Relaxed surfaces of ZrVZn (I4/mmm)

Miller indices refer to the conventional cell with roughly a = 3.8 Å, c = 14.7 Å. A slab's termination, or an adsorbate's site, needn't be the most stable one. Unless it was free, the lattice is the bulk crystal's, which may come from another functional.

A (001) slab (4 V, 4 Zn and 4 Zr atoms), relaxed in RPBE:
12
Lattice="3.7655 0 0 0 3.7655 0 0 0 27.916" pbc="T T F"
Zr 0 0 7.757
Zn 1.883 1.883 8.247
V 1.883 0 10.14
V 0 1.883 10.14
Zn 1.883 1.883 12.054
Zr 0 0 12.928
Zr 1.883 1.883 14.988
Zn 0 0 15.862
V 1.883 0 17.776
V 0 1.883 17.776
Zn 0 0 19.669
Zr 1.883 1.883 20.159

A (001) slab with H added as an adsorbate (1 H, 16 V, 16 Zn and 16 Zr atoms, net moment 0.1 μB), relaxed in RPBE with the first 24 atoms held:
49
Lattice="7.5309 0 0 0 7.5309 0 0 0 27.916" pbc="T T F"
Zr 0 0 6.506
Zr 3.765 0 6.506
Zr 0 3.765 6.506
Zr 3.765 3.765 6.506
Zn 1.883 1.883 6.996
Zn 5.648 1.883 6.996
Zn 1.883 5.648 6.996
Zn 5.648 5.648 6.996
V 1.883 0 8.889
V 5.648 0 8.889
V 0 1.883 8.888
V 3.765 1.883 8.888
V 1.883 3.765 8.889
V 5.648 3.765 8.889
V 0 5.648 8.888
V 3.765 5.648 8.888
Zn 1.883 1.883 10.804
Zn 5.648 1.883 10.804
Zn 1.883 5.648 10.804
Zn 5.648 5.648 10.804
Zr 0 0 11.678
Zr 3.765 0 11.678
Zr 0 3.765 11.678
Zr 3.765 3.765 11.678
Zr 1.749 5.648 13.74
Zr 5.782 5.648 13.74
Zr 2.007 1.883 13.757
Zr 5.524 1.883 13.757
Zn 0 0.115 14.618
Zn 0 3.651 14.618
Zn 3.765 3.885 14.611
Zn 3.765 7.412 14.611
V 3.765 1.883 16.433
V 0 5.648 16.408
V 1.903 0.018 16.549
V 5.627 0.018 16.549
V 1.903 3.747 16.549
V 5.627 3.747 16.549
V 0 1.883 16.599
V 3.765 5.648 16.621
Zn 0 3.92 18.347
Zn 0 7.377 18.347
Zn 3.765 0.198 18.476
Zn 3.765 3.567 18.476
Zr 2.052 5.648 18.881
Zr 5.479 5.648 18.881
Zr 1.659 1.883 19.032
Zr 5.872 1.883 19.032
H 0 1.883 20.222

A (001) slab with OH added as an adsorbate (1 H, 1 O, 16 V, 16 Zn and 16 Zr atoms, net moment 0.1 μB), relaxed in RPBE with the first 24 atoms held:
50
Lattice="7.5309 0 0 0 7.5309 0 0 0 27.916" pbc="T T F"
Zr 0 0 6.506
Zr 3.765 0 6.506
Zr 0 3.765 6.506
Zr 3.765 3.765 6.506
Zn 1.883 1.883 6.996
Zn 5.648 1.883 6.996
Zn 1.883 5.648 6.996
Zn 5.648 5.648 6.996
V 1.883 0 8.889
V 5.648 0 8.889
V 0 1.883 8.888
V 3.765 1.883 8.888
V 1.883 3.765 8.889
V 5.648 3.765 8.889
V 0 5.648 8.888
V 3.765 5.648 8.888
Zn 1.883 1.883 10.804
Zn 5.648 1.883 10.804
Zn 1.883 5.648 10.804
Zn 5.648 5.648 10.804
Zr 0 0 11.678
Zr 3.765 0 11.678
Zr 0 3.765 11.678
Zr 3.765 3.765 11.678
Zr 1.731 5.652 13.737
Zr 5.8 5.652 13.737
Zr 2.021 1.885 13.76
Zr 5.51 1.885 13.76
Zn 0 0.137 14.626
Zn 0 3.634 14.619
Zn 3.765 3.905 14.602
Zn 3.765 7.399 14.604
V 3.765 1.885 16.426
V 0 5.645 16.381
V 1.92 3.747 16.54
V 5.611 3.747 16.54
V 1.922 0.041 16.557
V 5.609 0.041 16.557
V 0 1.889 16.618
V 3.765 5.66 16.637
Zn 0 3.927 18.31
Zn 0 7.374 18.295
Zn 3.765 0.254 18.529
Zn 3.765 3.537 18.493
Zr 2.045 5.642 18.85
Zr 5.486 5.642 18.85
Zr 1.625 1.911 19.146
Zr 5.906 1.911 19.146
O 0 1.747 20.664
H 0 0.894 21.133

A (001) slab with OH added as an adsorbate (1 H, 1 O, 16 V, 16 Zn and 16 Zr atoms), relaxed in RPBE with the first 24 atoms held:
50
Lattice="7.5309 0 0 0 7.5309 0 0 0 27.916" pbc="T T F"
Zr 0 0 6.506
Zr 3.765 0 6.506
Zr 0 3.765 6.506
Zr 3.765 3.765 6.506
Zn 1.883 1.883 6.996
Zn 5.648 1.883 6.996
Zn 1.883 5.648 6.996
Zn 5.648 5.648 6.996
V 1.883 0 8.889
V 5.648 0 8.889
V 0 1.883 8.888
V 3.765 1.883 8.888
V 1.883 3.765 8.889
V 5.648 3.765 8.889
V 0 5.648 8.888
V 3.765 5.648 8.888
Zn 1.883 1.883 10.804
Zn 5.648 1.883 10.804
Zn 1.883 5.648 10.804
Zn 5.648 5.648 10.804
Zr 0 0 11.678
Zr 3.765 0 11.678
Zr 0 3.765 11.678
Zr 3.765 3.765 11.678
Zr 5.649 5.648 13.707
Zr 1.883 1.883 13.758
Zr 5.647 1.883 13.755
Zr 1.882 5.648 13.755
Zn 3.779 3.779 14.613
Zn 7.518 3.778 14.613
Zn 3.779 7.517 14.613
Zn 7.518 7.518 14.613
V 3.777 1.883 16.482
V 7.52 1.883 16.483
V 1.883 3.777 16.483
V 1.883 7.52 16.483
V 5.648 0.029 16.559
V 5.648 3.736 16.559
V 0.029 5.648 16.559
V 3.736 5.648 16.559
Zn 0.061 0.061 18.406
Zn 3.704 0.062 18.406
Zn 0.062 3.704 18.406
Zn 3.703 3.703 18.406
Zr 5.648 5.648 18.815
Zr 5.648 1.883 18.889
Zr 1.883 5.648 18.889
Zr 1.882 1.882 19.452
O 1.879 1.879 21.4
H 1.867 1.869 22.362

A (001) slab (16 V, 16 Zn and 16 Zr atoms), relaxed in RPBE with the first 24 atoms held:
48
Lattice="7.5309 0 0 0 7.5309 0 0 0 27.916" pbc="T T F"
Zr 0 0 6.506
Zr 3.765 0 6.506
Zr 0 3.765 6.506
Zr 3.765 3.765 6.506
Zn 1.883 1.883 6.996
Zn 5.648 1.883 6.996
Zn 1.883 5.648 6.996
Zn 5.648 5.648 6.996
V 1.883 0 8.889
V 5.648 0 8.889
V 0 1.883 8.888
V 3.765 1.883 8.888
V 1.883 3.765 8.889
V 5.648 3.765 8.889
V 0 5.648 8.888
V 3.765 5.648 8.888
Zn 1.883 1.883 10.804
Zn 5.648 1.883 10.804
Zn 1.883 5.648 10.804
Zn 5.648 5.648 10.804
Zr 0 0 11.678
Zr 3.765 0 11.678
Zr 0 3.765 11.678
Zr 3.765 3.765 11.678
Zr 1.951 1.885 13.739
Zr 5.579 1.885 13.739
Zr 1.813 5.65 13.741
Zr 5.718 5.65 13.741
Zn 0 0.058 14.616
Zn 0 3.712 14.617
Zn 3.765 3.823 14.617
Zn 3.765 7.478 14.616
V 1.883 0.001 16.532
V 5.648 0.001 16.532
V 0 1.885 16.547
V 3.765 1.885 16.517
V 1.883 3.771 16.533
V 5.648 3.771 16.533
V 0 5.651 16.515
V 3.765 5.652 16.547
Zn 3.765 0.011 18.425
Zn 0 3.778 18.423
Zn 3.765 3.761 18.424
Zn 0 7.525 18.423
Zr 1.875 1.886 18.911
Zr 5.656 1.886 18.911
Zr 1.89 5.651 18.915
Zr 5.641 5.651 18.915
